Relaxed crystal structures

Rh4Pd5 (I4/mmm), relaxed in OFR2:
{"group": "I4/mmm", "cell": {"a": 8.154, "c": 3.83}, "sites": [["Pd", "2a", 0, 0, 0], ["Pd", "8i", 0.3306, 0, 0], ["Rh", "8h", 0.3342, 0.3342, 0]]}

Ni5Rh4 (I4/mmm), relaxed in LDA:
{"group": "I4/mmm", "cell": {"a": 7.656, "c": 3.554}, "sites": [["Ni", "2a", 0, 0, 0], ["Ni", "8i", 0.3374, 0, 0], ["Rh", "8h", 0.3341, 0.3341, 0]]}
